Relaxed structures from a DFT study of these cases:
- the reaction Ga(acac)3* + 3 H* (on O) → Ga vacancy holding 3 H + Ga(acac)3(g) at a top Ga atom (originally bonded to 3 O) on bare β-Ga2O3(010)
- the reaction Ga(acac)2* + Hacac(g) → Ga(acac)3* + H* (on O) at a top Ga atom (originally bonded to 3 O) on bare β-Ga2O3(010)
- the reaction Ga* + 3 Hacac(g) → Ga vacancy holding 3 H + Ga(acac)3(g) at a top Ga atom (originally bonded to 3 O) on bare β-Ga2O3(010)
- a top Ga atom (originally bonded to 3 O) carrying 3 acac (the surface has 3 H on its O atoms) on bare β-Ga2O3(010)
- a top Ga atom (originally bonded to 3 O) carrying 2 acac (the surface has 2 H on its O atoms) on bare β-Ga2O3(010)
- the etch reaction 1/2 Ga2O3(s) + 3 Hacac(g) → Ga(acac)3(g) + 1.5 H2O(g) of bulk Ga2O3 (C2/m)

They can include metastable forms and reference structures, such as a clean host or a free molecule. Learned potentials proposed many of the starting structures, and made any amorphous part.

A slab (C15Ga48H24O78), relaxed in r2SCAN+rVV10 with the first 40 atoms held:
165
Lattice="11.595 0 0 -2.9132 11.8541 0 0 0 27.5" pbc="T T F"
O 1.456 0.069 6.014
O 7.253 0.069 6.014
O 1.499 3.641 6.036
O 7.296 3.641 6.036
O 4.134 3.983 6
O 9.931 3.983 6
O -1.263 7.878 6
O 4.535 7.878 6
O 1.372 8.219 6.035
O 7.17 8.219 6.035
O 1.416 11.791 6.014
O 7.213 11.791 6.014
Ga 1.415 1.8 6.404
Ga 7.213 1.8 6.404
Ga -0.049 4.481 6.366
Ga 5.748 4.481 6.366
Ga 2.92 7.38 6.366
Ga 8.718 7.38 6.366
Ga 1.456 10.06 6.404
Ga 7.253 10.06 6.404
Ga 4.34 0.983 7.488
Ga 10.137 0.983 7.488
Ga 3.006 4.064 7.471
Ga 8.803 4.064 7.471
Ga -0.135 7.796 7.471
Ga 5.663 7.796 7.471
Ga -1.469 10.877 7.488
Ga 4.329 10.877 7.488
O 0.099 5.854 7.574
O 5.896 5.854 7.574
O 2.772 6.006 7.574
O 8.57 6.006 7.574
O 0.068 2.008 7.723
O 5.866 2.008 7.723
O 2.818 2.07 7.684
O 8.616 2.07 7.684
O 0.053 9.79 7.684
O 5.85 9.79 7.684
O 2.803 9.852 7.722
O 8.6 9.852 7.722
O 4.185 4.067 9.028
O -1.329 7.796 9.045
O 4.302 0.018 9.117
O 10.089 0.015 9.118
O 1.547 3.873 9.113
O 7.379 3.881 9.1
O 9.993 4.095 9.051
O 4.492 7.793 9.071
O 1.303 7.997 9.129
O 7.099 7.99 9.129
O -1.408 11.839 9.095
O 4.37 11.82 9.127
Ga 1.323 1.891 9.248
Ga 7.139 1.88 9.24
Ga 0.017 4.935 9.197
Ga 5.808 4.895 9.171
Ga 2.869 6.964 9.178
Ga 8.64 6.952 9.18
Ga 1.549 9.976 9.232
Ga 7.346 9.963 9.268
Ga 2.992 4.014 10.499
Ga 8.797 4.033 10.515
Ga -0.155 7.854 10.511
Ga 4.323 1.045 10.644
O 2.763 2.059 10.649
Ga 5.673 7.805 10.583
Ga -1.48 10.846 10.612
Ga 10.104 0.993 10.679
O 0.14 1.829 10.733
O 5.915 1.952 10.686
O 8.565 2.056 10.664
O 2.78 5.921 10.654
O 5.873 5.901 10.67
O 0.05 5.966 10.712
O 8.654 5.969 10.714
O 0.107 9.795 10.698
O 5.9 9.781 10.708
O 2.757 9.942 10.721
Ga 4.369 10.813 10.666
O 8.524 9.958 10.758
O 4.221 4.027 11.993
O 10.066 3.993 12.011
O 1.489 3.866 12.072
O 7.378 3.91 12.065
O 4.434 7.781 12.088
O -1.348 7.934 12.096
O 7.109 7.97 12.144
O 4.276 0.038 12.234
O 7.273 0.036 12.203
O 1.451 8 12.194
O -1.362 11.775 12.247
O 10.004 0.011 12.262
Ga 1.22 1.878 12.35
Ga 7.031 1.947 12.304
Ga 0.012 4.941 12.276
Ga 5.801 4.915 12.261
Ga 2.911 6.812 12.274
Ga 8.652 7 12.255
Ga 1.635 9.979 12.256
Ga 7.232 9.954 12.41
H 3.855 11.412 12.899
Ga 2.924 4.047 13.327
Ga 8.767 3.997 13.324
Ga 0.03 7.757 13.376
Ga -1.455 10.349 13.382
Ga 5.658 7.676 13.514
Ga 4.323 1.267 13.637
O 5.786 2.261 13.605
Ga 10.075 1.142 13.733
O -0.004 2.076 13.701
O 2.758 2.254 13.702
O 6.053 5.919 13.726
O 8.565 9.709 13.72
O 2.92 10.146 13.717
O 8.586 2.247 13.779
O 2.775 5.778 13.763
O 8.906 5.82 13.785
O -0.174 6.011 13.798
O 5.804 9.521 13.8
O 0.13 9.571 13.815
H 9.921 5.921 13.952
H 2.359 10.584 14.385
H 0.909 0.574 14.884
Ga 4.495 9.943 15.064
O 4.438 7.857 15.171
O 7.091 11.783 15.204
O 7.154 0.021 15.288
O 4.239 0.285 15.26
H 4.924 5.373 15.377
C 8.052 11.237 15.845
C -2.178 11.849 15.796
C 3.801 7.084 15.991
H -1.389 11.123 16.005
C 4.309 5.699 16.215
C 7.03 0.741 16.321
C 4.524 0.976 16.328
H 2.684 2.036 16.341
O 2.916 9.861 16.28
H 8.863 1.792 16.414
H 3.477 5.019 16.401
H 0.779 0.744 16.593
C 2.717 7.543 16.731
O 5.531 9.813 16.709
C 7.885 10.153 16.715
C 5.791 1.2 16.822
C 2.313 8.881 16.806
H 0.365 9.677 16.864
C 8.247 1.183 17.078
C 3.358 1.564 17.06
H 4.93 5.712 17.118
C 6.712 9.483 17.051
H 8.796 9.768 17.155
H 2.177 6.816 17.32
H 6.751 7.383 17.252
H 8.839 0.314 17.361
H 2.8 0.76 17.548
C 1.076 9.247 17.576
H 5.844 1.816 17.709
H 3.668 2.281 17.818
C 6.812 8.255 17.913
H 7.982 1.763 17.959
H 0.621 8.395 18.077
H 1.317 10.026 18.301
H 7.747 8.196 18.466
H 5.961 8.21 18.593

A slab (C15Ga48H24O78), relaxed in r2SCAN+rVV10 with the first 40 atoms held:
165
Lattice="11.595 0 0 -2.9132 11.8541 0 0 0 27.5" pbc="T T F"
O 1.456 0.069 6.014
O 7.253 0.069 6.014
O 1.499 3.641 6.036
O 7.296 3.641 6.036
O 4.134 3.983 6
O 9.931 3.983 6
O -1.263 7.878 6
O 4.535 7.878 6
O 1.372 8.219 6.035
O 7.17 8.219 6.035
O 1.416 11.791 6.014
O 7.213 11.791 6.014
Ga 1.415 1.8 6.404
Ga 7.213 1.8 6.404
Ga -0.049 4.481 6.366
Ga 5.748 4.481 6.366
Ga 2.92 7.38 6.366
Ga 8.718 7.38 6.366
Ga 1.456 10.06 6.404
Ga 7.253 10.06 6.404
Ga 4.34 0.983 7.488
Ga 10.137 0.983 7.488
Ga 3.006 4.064 7.471
Ga 8.803 4.064 7.471
Ga -0.135 7.796 7.471
Ga 5.663 7.796 7.471
Ga -1.469 10.877 7.488
Ga 4.329 10.877 7.488
O 0.099 5.854 7.574
O 5.896 5.854 7.574
O 2.772 6.006 7.574
O 8.57 6.006 7.574
O 0.068 2.008 7.723
O 5.866 2.008 7.723
O 2.818 2.07 7.684
O 8.616 2.07 7.684
O 0.053 9.79 7.684
O 5.85 9.79 7.684
O 2.803 9.852 7.722
O 8.6 9.852 7.722
O 4.185 4.068 9.028
O -1.33 7.796 9.044
O 4.302 0.018 9.117
O 10.089 0.015 9.118
O 1.548 3.873 9.113
O 7.379 3.881 9.1
O 9.993 4.095 9.052
O 4.492 7.792 9.071
O 1.303 7.997 9.129
O 7.099 7.99 9.13
O -1.408 11.839 9.095
O 4.37 11.82 9.127
Ga 1.324 1.891 9.248
Ga 7.14 1.88 9.24
Ga 0.017 4.935 9.196
Ga 5.809 4.895 9.171
Ga 2.869 6.964 9.178
Ga 8.64 6.952 9.18
Ga 1.549 9.976 9.233
Ga 7.346 9.963 9.268
Ga 2.993 4.014 10.5
Ga 8.797 4.033 10.515
Ga -0.155 7.854 10.51
Ga 4.324 1.044 10.644
O 2.764 2.059 10.649
Ga 5.673 7.806 10.583
Ga -1.48 10.846 10.612
Ga 10.104 0.994 10.679
O 0.14 1.829 10.733
O 5.915 1.952 10.686
O 8.565 2.056 10.665
O 2.78 5.921 10.655
O 5.873 5.901 10.67
O 0.05 5.966 10.712
O 8.654 5.969 10.714
O 0.107 9.795 10.698
O 5.9 9.781 10.708
O 2.757 9.943 10.722
Ga 4.369 10.813 10.666
O 8.524 9.959 10.758
O 4.222 4.027 11.993
O 10.067 3.993 12.011
O 1.49 3.867 12.072
O 7.378 3.91 12.066
O 4.434 7.781 12.087
O -1.349 7.934 12.094
O 7.109 7.971 12.144
O 4.277 0.039 12.235
O 7.274 0.036 12.204
O 1.453 8 12.194
O -1.361 11.775 12.247
O 10.005 0.011 12.262
Ga 1.221 1.879 12.35
Ga 7.032 1.947 12.304
Ga 0.013 4.941 12.275
Ga 5.802 4.916 12.261
Ga 2.912 6.811 12.275
Ga 8.652 7 12.255
Ga 1.636 9.979 12.258
Ga 7.233 9.954 12.41
H 3.854 11.413 12.899
Ga 2.925 4.047 13.328
Ga 8.768 3.997 13.324
Ga 0.029 7.757 13.372
Ga -1.454 10.351 13.382
Ga 5.657 7.677 13.514
Ga 4.325 1.267 13.638
O 5.788 2.262 13.605
Ga 10.077 1.142 13.733
O -0.003 2.076 13.702
O 2.76 2.254 13.702
O 6.055 5.921 13.725
O 8.566 9.709 13.719
O 2.92 10.146 13.719
O 8.587 2.247 13.779
O 2.776 5.778 13.765
O 8.906 5.821 13.785
O -0.173 6.012 13.797
O 5.804 9.522 13.799
O 0.131 9.571 13.812
H 9.921 5.921 13.953
H 2.358 10.582 14.388
H 0.912 0.575 14.881
Ga 4.497 9.945 15.064
O 4.435 7.859 15.169
O 7.095 11.783 15.205
O 7.157 0.022 15.288
O 4.242 0.286 15.261
H 4.936 5.382 15.382
C 8.057 11.237 15.843
C -2.172 11.847 15.793
C 3.811 7.09 16.003
H -1.384 11.12 15.998
C 4.315 5.701 16.218
C 7.033 0.742 16.321
C 4.527 0.978 16.328
H 2.684 2.034 16.341
O 2.921 9.866 16.285
H 8.866 1.793 16.415
H 3.479 5.023 16.387
H 0.787 0.74 16.591
O 5.537 9.811 16.707
C 7.89 10.153 16.714
C 5.794 1.203 16.821
C 2.742 7.552 16.762
C 2.331 8.889 16.831
H 0.37 9.651 16.898
C 6.718 9.482 17.048
C 8.25 1.184 17.078
C 3.361 1.566 17.061
H 4.925 5.701 17.129
H 8.801 9.768 17.153
H 6.757 7.381 17.25
H 8.842 0.314 17.36
H 2.214 6.828 17.366
H 2.806 0.762 17.551
C 1.101 9.256 17.61
H 5.847 1.819 17.708
H 3.67 2.285 17.816
C 6.818 8.253 17.911
H 7.986 1.763 17.961
H 0.668 8.411 18.142
H 1.336 10.061 18.309
H 7.754 8.195 18.463
H 5.968 8.209 18.591

A slab (C15Ga48H24O78), relaxed in r2SCAN+rVV10 with the first 40 atoms held:
165
Lattice="11.595 0 0 -2.9132 11.8541 0 0 0 27.5" pbc="T T F"
O 1.456 0.069 6.014
O 7.253 0.069 6.014
O 1.499 3.641 6.036
O 7.296 3.641 6.036
O 4.134 3.983 6
O 9.931 3.983 6
O -1.263 7.878 6
O 4.535 7.878 6
O 1.372 8.219 6.035
O 7.17 8.219 6.035
O 1.416 11.791 6.014
O 7.213 11.791 6.014
Ga 1.415 1.8 6.404
Ga 7.213 1.8 6.404
Ga -0.049 4.481 6.366
Ga 5.748 4.481 6.366
Ga 2.92 7.38 6.366
Ga 8.718 7.38 6.366
Ga 1.456 10.06 6.404
Ga 7.253 10.06 6.404
Ga 4.34 0.983 7.488
Ga 10.137 0.983 7.488
Ga 3.006 4.064 7.471
Ga 8.803 4.064 7.471
Ga -0.135 7.796 7.471
Ga 5.663 7.796 7.471
Ga -1.469 10.877 7.488
Ga 4.329 10.877 7.488
O 0.099 5.854 7.574
O 5.896 5.854 7.574
O 2.772 6.006 7.574
O 8.57 6.006 7.574
O 0.068 2.008 7.723
O 5.866 2.008 7.723
O 2.818 2.07 7.684
O 8.616 2.07 7.684
O 0.053 9.79 7.684
O 5.85 9.79 7.684
O 2.803 9.852 7.722
O 8.6 9.852 7.722
O 4.186 4.085 9.03
O 1.5 -0.001 9.074
O 4.303 0.008 9.118
O 10.1 0.004 9.111
O 1.552 3.887 9.094
O 7.362 3.883 9.103
O 9.97 4.096 9.054
O -1.31 7.788 9.078
O 4.488 7.795 9.071
O 7.099 7.986 9.14
O 4.38 11.8 9.143
Ga 1.333 1.905 9.236
Ga 7.135 1.871 9.249
Ga 0 4.921 9.17
Ga 5.808 4.914 9.186
Ga 8.655 6.949 9.201
Ga 2.864 6.955 9.185
O 1.311 7.994 9.152
Ga 1.568 9.962 9.248
Ga 7.336 9.955 9.221
Ga 2.989 4.017 10.496
Ga 8.757 4.039 10.527
Ga 4.327 1.048 10.643
Ga 10.101 1.028 10.645
O 8.552 2.048 10.644
O 2.771 2.06 10.612
Ga -0.149 7.832 10.585
Ga 5.656 7.806 10.582
Ga -1.418 10.849 10.57
O 0.121 1.883 10.697
O 5.928 1.924 10.704
O 0.053 5.94 10.681
O 2.8 5.933 10.683
O 5.871 5.916 10.699
O 8.641 5.98 10.739
O 0.114 9.777 10.686
O 5.933 9.775 10.73
O 8.6 9.905 10.672
Ga 4.376 10.818 10.706
O 2.756 9.954 10.762
O 1.514 3.838 12.037
O 10.026 3.938 11.99
O 4.231 4.001 11.978
O 7.35 3.894 12.069
O 4.435 7.834 12.097
O 4.268 0.06 12.234
Ga -0.026 4.842 12.166
O -1.304 7.832 12.224
Ga 7.451 9.948 12.199
O -1.399 11.831 12.159
O 7.093 11.834 12.199
O 7.286 0.009 12.267
Ga 1.208 1.892 12.318
Ga 7.031 1.947 12.341
Ga 5.8 4.903 12.288
Ga 2.909 6.852 12.293
O 1.427 8 12.254
O 7.141 8 12.256
Ga 1.588 9.992 12.286
Ga 8.681 6.89 12.383
H 3.815 11.407 12.939
Ga 2.961 4.024 13.31
Ga 8.76 4.051 13.369
Ga -1.469 10.495 13.389
Ga 5.682 7.631 13.51
Ga 0.042 7.792 13.543
O 5.779 2.213 13.65
O 0.124 9.757 13.645
Ga 10.036 1.117 13.684
Ga 4.303 1.244 13.665
O -0.024 2.024 13.672
O 2.743 2.246 13.692
O 8.572 2.248 13.731
O 0.16 5.855 13.699
O 8.536 9.857 13.711
O 2.709 5.754 13.773
O 8.795 5.784 13.827
O 5.774 5.872 13.798
O 2.868 10.179 13.808
H 1.14 5.77 13.952
O 5.582 9.143 14.434
H 2.211 10.542 14.427
H 0.747 0.589 14.946
O 6.919 11.799 15.193
O 0.717 7.823 15.303
Ga 4.281 9.969 15.323
O 4.064 0.37 15.361
O 3.889 11.823 15.538
C 0.551 0.025 15.865
H -1.894 8.411 15.88
C 7.85 11.301 15.915
H -1.595 11.133 16.09
H -1.481 6.739 16.177
O 2.825 9.114 16.243
H 8.609 1.875 16.263
H 2.435 2.157 16.252
C 6.777 0.874 16.428
C 4.305 1.16 16.367
C 0.149 8.092 16.408
C -1.304 7.756 16.537
H 0.612 0.778 16.656
C 5.567 1.45 16.856
C 7.658 10.302 16.878
C 8.043 1.364 17.045
C 3.117 1.791 17.022
O 5.3 9.976 17.01
C 2.15 9.237 17.318
C 6.496 9.674 17.319
H 8.647 0.523 17.383
C 0.859 8.697 17.448
H 8.569 9.971 17.358
H 2.587 1.026 17.596
H 5.628 2.185 17.646
H -1.675 7.867 17.554
H 3.402 2.595 17.697
H 6.345 7.619 17.78
H 7.849 2.054 17.863
H 2.953 11.01 18.192
C 6.632 8.539 18.298
H 0.351 8.84 18.391
C 2.722 9.985 18.484
H 7.642 8.425 18.685
H 3.668 9.528 18.775
H 5.933 8.674 19.124
H 2.034 9.999 19.326

A slab (C15Ga48H24O78), relaxed in r2SCAN+rVV10 with the first 40 atoms held:
165
Lattice="11.595 0 0 -2.9132 11.8541 0 0 0 27.5" pbc="T T F"
O 1.456 0.069 6.014
O 7.253 0.069 6.014
O 1.499 3.641 6.036
O 7.296 3.641 6.036
O 4.134 3.983 6
O 9.931 3.983 6
O -1.263 7.878 6
O 4.535 7.878 6
O 1.372 8.219 6.035
O 7.17 8.219 6.035
O 1.416 11.791 6.014
O 7.213 11.791 6.014
Ga 1.415 1.8 6.404
Ga 7.213 1.8 6.404
Ga -0.049 4.481 6.366
Ga 5.748 4.481 6.366
Ga 2.92 7.38 6.366
Ga 8.718 7.38 6.366
Ga 1.456 10.06 6.404
Ga 7.253 10.06 6.404
Ga 4.34 0.983 7.488
Ga 10.137 0.983 7.488
Ga 3.006 4.064 7.471
Ga 8.803 4.064 7.471
Ga -0.135 7.796 7.471
Ga 5.663 7.796 7.471
Ga -1.469 10.877 7.488
Ga 4.329 10.877 7.488
O 0.099 5.854 7.574
O 5.896 5.854 7.574
O 2.772 6.006 7.574
O 8.57 6.006 7.574
O 0.068 2.008 7.723
O 5.866 2.008 7.723
O 2.818 2.07 7.684
O 8.616 2.07 7.684
O 0.053 9.79 7.684
O 5.85 9.79 7.684
O 2.803 9.852 7.722
O 8.6 9.852 7.722
O 4.186 4.077 9.031
O 1.501 0.002 9.072
O 4.302 0.009 9.118
O 10.098 0.005 9.111
O 1.55 3.887 9.099
O 7.365 3.883 9.101
O 9.975 4.102 9.051
O -1.308 7.786 9.082
O 4.488 7.797 9.067
O 7.101 7.984 9.14
O 4.377 11.797 9.143
Ga 1.329 1.908 9.239
Ga 7.133 1.868 9.246
Ga 0.004 4.931 9.178
Ga 5.806 4.91 9.184
Ga 8.658 6.949 9.2
Ga 2.862 6.959 9.183
O 1.309 7.995 9.151
Ga 1.565 9.962 9.249
Ga 7.336 9.956 9.221
Ga 2.992 4.018 10.503
Ga 8.76 4.034 10.516
Ga 4.32 1.048 10.642
Ga 10.101 1.027 10.647
O 8.548 2.043 10.64
O 2.763 2.061 10.62
Ga -0.149 7.84 10.594
Ga 5.657 7.801 10.575
Ga -1.419 10.856 10.57
O 0.125 1.873 10.704
O 5.922 1.925 10.698
O 0.049 5.945 10.696
O 2.803 5.931 10.671
O 5.87 5.909 10.698
O 8.646 5.98 10.743
O 0.116 9.786 10.685
O 5.935 9.773 10.726
O 8.599 9.91 10.671
Ga 4.375 10.81 10.703
O 2.754 9.949 10.764
O 1.503 3.851 12.044
O 10.024 3.918 11.975
O 4.214 3.995 11.994
O 7.341 3.89 12.062
O 4.445 7.829 12.089
O 4.267 0.067 12.237
Ga -0.023 4.839 12.177
O -1.306 7.889 12.232
O 1.426 7.981 12.239
O 7.151 8.002 12.246
Ga 7.45 9.95 12.2
O -1.399 11.817 12.172
O 7.089 11.831 12.199
O 7.282 0.002 12.26
Ga 1.214 1.889 12.329
Ga 7.017 1.93 12.331
Ga 5.78 4.895 12.288
Ga 2.917 6.837 12.291
Ga 1.592 9.998 12.291
Ga 8.691 6.922 12.359
H 3.814 11.395 12.935
Ga 8.74 4.008 13.334
Ga 2.921 4.069 13.337
Ga -1.454 10.441 13.367
Ga 5.686 7.628 13.5
O 5.779 2.217 13.645
Ga 0.102 7.769 13.553
Ga 10.04 1.106 13.686
Ga 4.288 1.27 13.656
O -0.035 2.034 13.668
O 8.562 2.223 13.732
O 2.731 2.269 13.691
O -0.177 5.856 13.722
O 0.151 9.741 13.656
O 8.536 9.851 13.712
O 2.761 5.794 13.768
O 8.887 5.761 13.806
O 5.889 5.878 13.787
O 2.886 10.185 13.798
H -1.184 5.809 13.91
O 5.603 9.154 14.403
H 2.242 10.569 14.42
H 0.766 0.578 14.927
O 6.934 11.79 15.193
O 0.765 7.803 15.314
Ga 4.311 9.969 15.316
O 4.086 0.381 15.351
O 3.912 11.819 15.538
C 0.571 0.026 15.852
H -1.851 8.315 15.864
C 7.873 11.295 15.907
H -1.572 11.14 16.085
H 2.466 2.18 16.225
O 2.861 9.119 16.236
H 8.632 1.862 16.285
H -1.401 6.679 16.311
C 6.796 0.863 16.435
C 4.325 1.166 16.359
C 0.202 8.076 16.418
H 0.625 0.79 16.633
C -1.248 7.729 16.571
C 5.587 1.44 16.861
C 7.69 10.294 16.87
C 3.139 1.812 17.001
O 5.334 9.95 17
C 8.062 1.347 17.062
C 2.198 9.235 17.318
C 6.531 9.664 17.317
H 8.664 0.504 17.398
H 8.603 9.969 17.35
C 0.911 8.691 17.455
H 2.598 1.056 17.575
H -1.622 7.914 17.576
H 5.647 2.171 17.655
H 3.426 2.618 17.673
H 6.392 7.614 17.82
H 7.865 2.033 17.883
H 3.037 10.993 18.197
C 6.673 8.547 18.317
H 0.406 8.83 18.4
C 2.779 9.973 18.487
H 7.684 8.449 18.707
H 3.711 9.493 18.784
H 5.975 8.696 19.141
H 2.086 10.003 19.325

A slab (C15Ga48H24O78), relaxed in r2SCAN+rVV10 with the first 40 atoms held:
165
Lattice="11.595 0 0 -2.9132 11.8541 0 0 0 27.5" pbc="T T F"
O 1.456 0.069 6.014
O 7.253 0.069 6.014
O 1.499 3.641 6.036
O 7.296 3.641 6.036
O 4.134 3.983 6
O 9.931 3.983 6
O -1.263 7.878 6
O 4.535 7.878 6
O 1.372 8.219 6.035
O 7.17 8.219 6.035
O 1.416 11.791 6.014
O 7.213 11.791 6.014
Ga 1.415 1.8 6.404
Ga 7.213 1.8 6.404
Ga -0.049 4.481 6.366
Ga 5.748 4.481 6.366
Ga 2.92 7.38 6.366
Ga 8.718 7.38 6.366
Ga 1.456 10.06 6.404
Ga 7.253 10.06 6.404
Ga 4.34 0.983 7.488
Ga 10.137 0.983 7.488
Ga 3.006 4.064 7.471
Ga 8.803 4.064 7.471
Ga -0.135 7.796 7.471
Ga 5.663 7.796 7.471
Ga -1.469 10.877 7.488
Ga 4.329 10.877 7.488
O 0.099 5.854 7.574
O 5.896 5.854 7.574
O 2.772 6.006 7.574
O 8.57 6.006 7.574
O 0.068 2.008 7.723
O 5.866 2.008 7.723
O 2.818 2.07 7.684
O 8.616 2.07 7.684
O 0.053 9.79 7.684
O 5.85 9.79 7.684
O 2.803 9.852 7.722
O 8.6 9.852 7.722
O 4.194 4.08 9.047
O 9.995 4.091 9.018
O 4.286 0.007 9.118
O 10.098 0.008 9.092
O 1.584 3.888 9.084
O 7.334 3.874 9.13
O -1.333 7.776 9.055
O 4.499 7.798 9.089
O 1.295 7.983 9.135
O 7.101 7.99 9.149
O -1.418 11.838 9.1
O 4.351 11.805 9.143
Ga 1.357 1.896 9.217
Ga 0.028 4.907 9.169
Ga 5.803 4.935 9.188
Ga 8.638 6.937 9.194
Ga 2.871 6.965 9.191
Ga 1.537 9.953 9.201
Ga 7.315 9.96 9.231
Ga 7.12 1.87 9.292
Ga 2.991 4.046 10.515
Ga 8.811 4.007 10.477
Ga 10.114 1.077 10.578
O 2.777 2.061 10.641
O 8.587 2.099 10.577
Ga -0.185 7.78 10.555
Ga 5.67 7.855 10.631
O 0.041 9.763 10.635
Ga -1.489 10.873 10.644
Ga 4.299 0.998 10.671
O 0.138 1.929 10.663
O 0.046 5.912 10.676
O 5.854 5.949 10.701
O 8.588 5.91 10.705
O 2.854 5.967 10.706
O 5.895 9.811 10.68
O 2.693 9.942 10.747
O 8.531 9.963 10.722
Ga 4.318 10.809 10.697
O 5.944 1.777 10.815
O 1.525 3.91 12.009
O 4.253 3.956 12.006
O 10.012 3.968 12.011
O -1.388 7.834 12.095
Ga 1.32 9.91 12.098
O 1.548 0.017 12.196
O 10.034 0.115 12.162
O 7.167 3.765 12.199
Ga 5.745 4.954 12.245
O 4.476 7.902 12.181
O 1.391 7.975 12.227
O 7.164 8.025 12.216
Ga 1.253 1.948 12.255
Ga -0.018 4.931 12.265
Ga 2.918 6.906 12.326
Ga 8.639 6.895 12.303
Ga 7.4 10.038 12.254
O 1.325 11.81 12.251
O 4.355 11.775 12.306
Ga 6.85 1.828 12.545
H 4.927 11.303 12.946
Ga 8.686 4.009 13.298
Ga 2.923 4.104 13.318
Ga -0.184 7.725 13.541
Ga 10.116 1.291 13.565
O 0.063 2.149 13.647
Ga 5.701 8.01 13.635
O 0.162 9.618 13.624
Ga 4.069 1.072 13.739
O 2.734 2.337 13.688
O 0.059 5.932 13.741
O 6.092 9.905 13.678
Ga -1.228 10.817 13.726
O 8.528 2.216 13.754
O 8.497 5.744 13.75
O 2.996 5.809 13.779
O 5.95 6.039 13.751
O 8.66 10.212 13.804
O 5.684 1.771 13.969
H 6.934 5.924 13.953
O 2.715 0.099 14.892
O 4.356 8.036 15.033
H 2.193 0.9 15.078
H 1.993 7.218 15.096
O -1.441 7.876 15.098
Ga 7.302 10.065 15.142
O 7.241 8.059 15.184
O 10.256 0.336 15.299
C 3.428 8.76 15.496
H -0.609 2.953 15.628
H 7.681 0.993 15.775
C 2.138 8.055 15.785
H 1.292 8.742 15.815
H 0.07 5.881 15.856
C 3.526 10.115 15.86
H 2.586 10.63 16.019
C -1.655 7.097 16.071
H 9.326 2.645 16.161
C 7.43 7.304 16.233
C 10.659 0.998 16.35
H 5.557 6.295 16.265
C 4.677 10.786 16.263
C 10.376 2.461 16.398
O 5.829 10.234 16.406
O 8.591 10.029 16.591
C 7.456 0.375 16.652
C -0.514 6.325 16.666
C 8.675 6.91 16.678
H 2.246 7.606 16.779
H 6.439 0.627 16.948
C 6.214 6.827 16.957
H 0.129 7.02 17.212
H 5.653 7.699 17.304
C 11.368 0.408 17.381
H 10.618 2.877 17.373
H -0.859 5.56 17.358
C -2.681 10.931 17.412
H 8.158 0.619 17.45
H 8.672 6.268 17.548
H 6.471 6.186 17.797
H -0.713 10.42 17.955
H 0.08 1.054 18.19
C -1.683 10.518 18.451
H -1.95 9.535 18.839
H -1.593 11.239 19.26
